Relaxed structures from a DFT study of perovskite SrTiO3 with 2 Ga for Ti and 1 O vacancy in 8 formula units; lowest arrangement found, stress-free

They can include metastable forms, forms that only their symmetry keeps from distorting, and reference structures, such as a clean host or a free molecule. Many lattices were held, and may come from another functional. Learned potentials proposed many of the starting structures, and made any amorphous part.

A crystal, started in the perovskite structure (Ga2Sr8Ti6O23), relaxed in PBEsol with the lattice free:
{"group": "Pm", "cell": {"a": 7.746, "b": 7.787, "c": 7.772, "beta": 90.01}, "sites": [["Ga", "2c", 0.2502, 0.2342, 0.2513], ["O", "1a", 0.2296, 0, 0.7518], ["O", "1a", 0.274, 0, 0.2508], ["O", "1a", 0.734, 0, 0.2521], ["O", "1a", 0.7727, 0, 0.7505], ["O", "1b", 0.2729, 0.5, 0.751], ["O", "1b", 0.7316, 0.5, 0.752], ["O", "1b", 0.7639, 0.5, 0.2505], ["O", "2c", 0.0009, 0.2526, 0.2514], ["O", "2c", 0.2474, 0.2697, 0.499], ["O", "2c", 0.2474, 0.2705, 0.0037], ["O", "2c", 0.4963, 0.2847, 0.2514], ["O", "2c", 0.4995, 0.227, 0.7514], ["O", "2c", 0.7477, 0.2483, 0.5019], ["O", "2c", 0.7477, 0.2467, 0.0008], ["O", "2c", 0.9985, 0.2696, 0.7514], ["Sr", "1a", 0.4983, 0, 0.5023], ["Sr", "1a", 0.4984, 0, 0.0004], ["Sr", "1a", 0.9977, 0, 0.0033], ["Sr", "1a", 0.9979, 0, 0.4994], ["Sr", "1b", 0.5018, 0.5, 0.9964], ["Sr", "1b", 0.5018, 0.5, 0.5065], ["Sr", "1b", 0.9909, 0.5, 0.9968], ["Sr", "1b", 0.991, 0.5, 0.5059], ["Ti", "2c", 0.2466, 0.2546, 0.7514], ["Ti", "2c", 0.746, 0.2539, 0.2514], ["Ti", "2c", 0.7469, 0.2475, 0.7514]]}

A crystal, started in the perovskite structure (Ga2Sr8Ti6O23), relaxed in r2SCAN+rVV10 with the lattice free:
{"group": "Pmm2", "cell": {"a": 7.767, "b": 7.804, "c": 7.761}, "sites": [["Ga", "2h", 0.5, 0.2342, 0.2493], ["O", "1a", 0, 0, 0.2398], ["O", "1a", 0, 0, 0.7602], ["O", "1b", 0, 0.5, 0.2603], ["O", "1b", 0, 0.5, 0.7406], ["O", "1c", 0.5, 0, 0.2571], ["O", "1c", 0.5, 0, 0.7435], ["O", "1d", 0.5, 0.5, 0.7541], ["O", "2g", 0, 0.2378, 0.4994], ["O", "2g", 0, 0.2579, 0.9987], ["O", "2h", 0.5, 0.2637, 0.0016], ["O", "2h", 0.5, 0.2748, 0.4959], ["O", "4i", 0.2496, 0.2477, 0.7485], ["O", "4i", 0.2529, 0.2695, 0.2484], ["Sr", "2e", 0.2501, 0, 0.498], ["Sr", "2e", 0.2512, 0, 0.999], ["Sr", "2f", 0.2451, 0.5, 0.5029], ["Sr", "2f", 0.2454, 0.5, 0.993], ["Ti", "2g", 0, 0.2476, 0.7481], ["Ti", "2g", 0, 0.2543, 0.248], ["Ti", "2h", 0.5, 0.2541, 0.7478]]}

A crystal, started in the perovskite structure (Ga2Sr8Ti6O23), relaxed in LDA with the lattice free:
{"group": "Pmm2", "cell": {"a": 7.706, "b": 7.709, "c": 7.669}, "sites": [["Ga", "2h", 0.5, 0.2347, 0.2502], ["O", "1a", 0, 0, 0.2263], ["O", "1a", 0, 0, 0.7767], ["O", "1b", 0, 0.5, 0.2769], ["O", "1b", 0, 0.5, 0.7286], ["O", "1c", 0.5, 0, 0.274], ["O", "1c", 0.5, 0, 0.7331], ["O", "1d", 0.5, 0.5, 0.7644], ["O", "2g", 0, 0.2234, 0.4992], ["O", "2g", 0, 0.2732, 0.9983], ["O", "2h", 0.5, 0.2521, 0.0009], ["O", "2h", 0.5, 0.2855, 0.4957], ["O", "4i", 0.2495, 0.2472, 0.7474], ["O", "4i", 0.2525, 0.2702, 0.2471], ["Sr", "2e", 0.2494, 0, 0.4983], ["Sr", "2e", 0.2525, 0, 0.9983], ["Sr", "2f", 0.2453, 0.5, 0.502], ["Sr", "2f", 0.2459, 0.5, 0.9909], ["Ti", "2g", 0, 0.2475, 0.7475], ["Ti", "2g", 0, 0.2545, 0.2471], ["Ti", "2h", 0.5, 0.2537, 0.7459]]}
